Relaxed structures from a DFT study of S on Si's site at the single Shockley stacking fault (3,1) on (0001) in SiC (P63mc); 4H polytype

They can include metastable forms, forms that only their symmetry keeps from distorting, and reference structures, such as a clean host or a free molecule. Many lattices were held, and may come from another functional. Learned potentials proposed many of the starting structures, and made any amorphous part.

A periodic cell with the fault and a point defect at one site (144 C, 1 S and 143 Si atoms), relaxed in r2SCAN:
288
Lattice="9.2277 -5.3276 0 0 10.6552 0 -1.538 -0.8879 30.2142" pbc="T T T"
Si 3.119 -0.024 0.012
Si 9.226 0.002 -0.001
Si 1.509 2.681 0.008
Si 4.613 2.666 -0.001
Si 7.661 2.682 0.008
Si 1.582 7.968 0.012
S 0.495 -0.285 0.19
C 4.625 -2.669 1.887
C 7.696 -2.659 1.878
C 0.052 -0.029 1.902
C 3.108 -0.004 1.901
C 6.167 0.002 1.893
C 1.541 2.654 1.898
C 4.623 2.661 1.896
C 7.701 2.668 1.898
C 0.009 5.323 1.896
C 3.083 5.316 1.893
C 6.152 5.322 1.878
C 1.559 7.968 1.901
Si 7.678 -4.432 2.459
Si 3.095 -1.785 2.519
Si 6.163 -1.778 2.507
Si 1.599 0.893 2.546
Si 4.639 0.889 2.523
Si 7.701 0.882 2.517
Si -0.002 3.546 2.514
Si 3.087 3.547 2.517
Si 6.157 3.558 2.514
Si 1.551 6.196 2.523
Si 4.623 6.209 2.507
Si 0.027 8.826 2.546
C 7.712 -4.452 4.37
C 3.088 -1.782 4.406
C 6.162 -1.781 4.399
C 1.552 0.882 4.414
C 4.628 0.884 4.41
C 7.701 0.885 4.406
C 0.008 3.547 4.403
C 3.085 3.545 4.406
C 6.161 3.548 4.403
C 1.549 6.206 4.41
C 4.624 6.21 4.399
C 0.013 8.872 4.414
Si 6.166 -3.56 5.019
Si 1.554 -0.896 5.042
Si 4.627 -0.894 5.036
Si 7.698 -0.894 5.034
Si 0.006 1.772 5.028
Si 3.093 1.774 5.042
Si 6.164 1.773 5.037
Si 1.547 4.431 5.037
Si 4.623 4.436 5.034
Si 7.697 4.437 5.029
Si 0.011 7.091 5.042
Si 3.088 7.096 5.036
C 6.163 -3.558 6.918
C 1.546 -0.893 6.93
C 4.622 -0.893 6.929
C 7.697 -0.892 6.927
C 0.006 1.77 6.923
C 3.084 1.771 6.932
C 6.16 1.773 6.93
C 1.545 4.434 6.929
C 4.621 4.435 6.927
C 7.697 4.437 6.923
C 0.008 7.099 6.931
C 3.084 7.099 6.928
Si 7.697 -4.444 7.55
Si 6.16 -1.782 7.549
Si 4.623 6.211 7.549
Si 3.085 -1.781 7.553
Si 1.544 0.884 7.552
Si 4.623 0.883 7.553
Si 7.696 0.883 7.554
Si 0.006 3.547 7.551
Si 3.083 3.548 7.554
Si 6.159 3.549 7.551
Si 1.546 6.21 7.554
Si 0.006 8.876 7.552
C 7.695 -4.442 9.437
C 3.081 -1.778 9.439
C 6.157 -1.78 9.437
C 1.543 0.886 9.439
C 4.62 0.885 9.439
C 7.695 0.885 9.44
C 0.005 3.548 9.438
C 3.081 3.549 9.44
C 6.158 3.55 9.438
C 1.544 6.213 9.44
C 4.621 6.214 9.437
C 0.005 8.877 9.438
Si 4.619 -2.666 10.07
Si 7.695 -2.666 10.07
Si 0.005 -0.002 10.07
Si 3.081 -0.002 10.07
Si 6.157 -0.003 10.07
Si 1.543 2.662 10.07
Si 4.619 2.662 10.07
Si 7.695 2.662 10.07
Si 0.005 5.325 10.07
Si 3.082 5.326 10.07
Si 6.157 5.326 10.07
Si 1.543 7.989 10.07
C 4.617 -2.665 11.963
C 7.692 -2.665 11.963
C 0.003 -0.001 11.963
C 3.079 -0.001 11.963
C 6.155 -0.002 11.963
C 1.541 2.663 11.963
C 4.617 2.663 11.963
C 7.693 2.663 11.963
C 0.003 5.326 11.963
C 3.079 5.327 11.963
C 6.155 5.327 11.963
C 1.541 7.99 11.963
Si 7.692 -4.44 12.588
Si 3.078 -1.777 12.588
Si 6.154 -1.777 12.588
Si 1.54 0.887 12.588
Si 4.616 0.887 12.588
Si 7.692 0.887 12.588
Si 0.002 3.551 12.588
Si 3.079 3.551 12.588
Si 6.154 3.551 12.588
Si 1.541 6.215 12.588
Si 4.616 6.215 12.588
Si 0.002 8.878 12.588
C 7.69 -4.439 14.476
C 3.077 -1.775 14.475
C 6.152 -1.775 14.476
C 1.539 0.889 14.475
C 4.615 0.889 14.475
C 7.69 0.889 14.475
C 0.001 3.553 14.475
C 3.077 3.553 14.475
C 6.153 3.553 14.475
C 1.539 6.216 14.475
C 4.614 6.216 14.476
C 0.001 8.88 14.475
Si 6.152 -3.551 15.102
Si 1.538 -0.887 15.101
Si 4.614 -0.887 15.102
Si 7.69 -0.887 15.102
Si 0 1.777 15.102
Si 3.076 1.777 15.101
Si 6.152 1.777 15.101
Si 1.538 4.441 15.102
Si 4.614 4.441 15.102
Si 7.69 4.441 15.102
Si 0 7.104 15.101
Si 3.076 7.105 15.102
C 6.15 -3.549 16.989
C 1.536 -0.886 16.989
C 4.612 -0.885 16.989
C 7.687 -0.885 16.989
C -0.002 1.778 16.989
C 3.074 1.778 16.989
C 6.15 1.778 16.989
C 1.536 4.442 16.989
C 4.612 4.442 16.989
C 7.688 4.442 16.989
C -0.002 7.106 16.988
C 3.074 7.106 16.989
Si 4.611 -2.661 17.62
Si 7.687 -2.661 17.62
Si -0.003 0.003 17.62
Si 3.073 0.003 17.62
Si 6.149 0.003 17.62
Si 1.535 2.666 17.62
Si 4.611 2.666 17.62
Si 7.687 2.666 17.62
Si -0.003 5.33 17.62
Si 3.073 5.33 17.62
Si 6.149 5.33 17.62
Si 1.535 7.994 17.62
C 4.608 -2.66 19.512
C 7.684 -2.66 19.512
C -0.006 0.004 19.512
C 3.07 0.004 19.512
C 6.146 0.004 19.512
C 1.532 2.667 19.512
C 4.608 2.667 19.512
C 7.684 2.668 19.512
C -0.006 5.332 19.512
C 3.07 5.331 19.512
C 6.146 5.331 19.512
C 1.532 7.995 19.512
Si 6.146 -3.547 20.142
Si 1.532 -0.884 20.142
Si 4.608 -0.883 20.142
Si 7.683 -0.884 20.142
Si -0.006 1.78 20.142
Si 3.069 1.78 20.142
Si 6.146 1.78 20.142
Si 1.531 4.443 20.142
Si 4.607 4.444 20.141
Si 7.684 4.444 20.142
Si -0.006 7.107 20.142
Si 3.069 7.108 20.142
C 6.142 -3.546 22.033
C 1.528 -0.882 22.035
C 4.605 -0.881 22.034
C 7.68 -0.883 22.034
C -0.01 1.781 22.035
C 3.066 1.782 22.035
C 6.142 1.782 22.035
C 1.527 4.444 22.034
C 4.604 4.445 22.033
C 7.68 4.445 22.034
C -0.01 7.109 22.035
C 3.066 7.109 22.034
Si 4.605 -2.656 22.658
Si 7.679 -2.658 22.66
Si -0.01 0.006 22.66
Si 3.066 0.007 22.66
Si 6.143 0.007 22.661
Si 1.528 2.669 22.661
Si 4.604 2.67 22.66
Si 7.68 2.67 22.66
Si -0.011 5.333 22.66
Si 3.065 5.332 22.658
Si 6.141 5.334 22.658
Si 1.528 7.997 22.659
C 4.603 -2.653 24.541
C 7.677 -2.657 24.546
C -0.014 0.007 24.549
C 3.064 0.009 24.548
C 6.141 0.009 24.549
C 1.525 2.669 24.549
C 4.602 2.672 24.546
C 7.677 2.673 24.548
C -0.014 5.334 24.548
C 3.061 5.332 24.541
C 6.136 5.337 24.542
C 1.527 7.998 24.547
Si 7.67 -4.433 25.179
Si 3.066 -1.768 25.176
Si 6.14 -1.768 25.179
Si 1.524 0.893 25.18
Si 4.603 0.897 25.179
Si 7.679 0.898 25.18
Si -0.013 3.558 25.179
Si 3.064 3.559 25.179
Si 6.136 3.566 25.18
Si 1.527 6.22 25.176
Si 4.596 6.226 25.174
Si -0.011 8.886 25.174
C 4.591 6.23 27.049
C 7.667 -4.433 27.071
C 3.066 -1.765 27.068
C 6.143 -1.766 27.074
C 1.522 0.889 27.084
C 4.603 0.897 27.072
C 7.681 0.903 27.084
C -0.012 3.558 27.072
C 3.063 3.556 27.073
C 6.135 3.569 27.071
C 1.524 6.221 27.068
C -0.01 8.886 27.075
Si 4.602 -2.659 27.695
Si 7.678 -2.66 27.697
Si -0.033 0.006 27.669
Si 3.07 0.004 27.7
Si 6.142 0.01 27.697
Si 1.526 2.669 27.697
Si 4.605 2.674 27.697
Si 7.668 2.691 27.669
Si -0.006 5.332 27.7
Si 3.067 5.337 27.695
Si 6.122 5.346 27.738
Si 1.538 7.993 27.691
C 6.047 5.389 29.547
C 7.676 -2.658 29.584
C 4.608 -2.632 29.582
C 0.05 -0.001 29.58
C 3.09 0.009 29.586
C 6.162 0.023 29.586
C 1.525 2.645 29.586
C 7.717 2.623 29.58
C 4.604 2.675 29.584
C 0.001 5.312 29.587
C 3.047 5.319 29.582
C 1.556 7.982 29.574
Si 3.091 -3.559 30.199
Si 6.134 -3.578 30.184
Si 4.622 -0.876 30.21
Si 1.533 4.429 30.21
Si 4.629 4.471 30.184
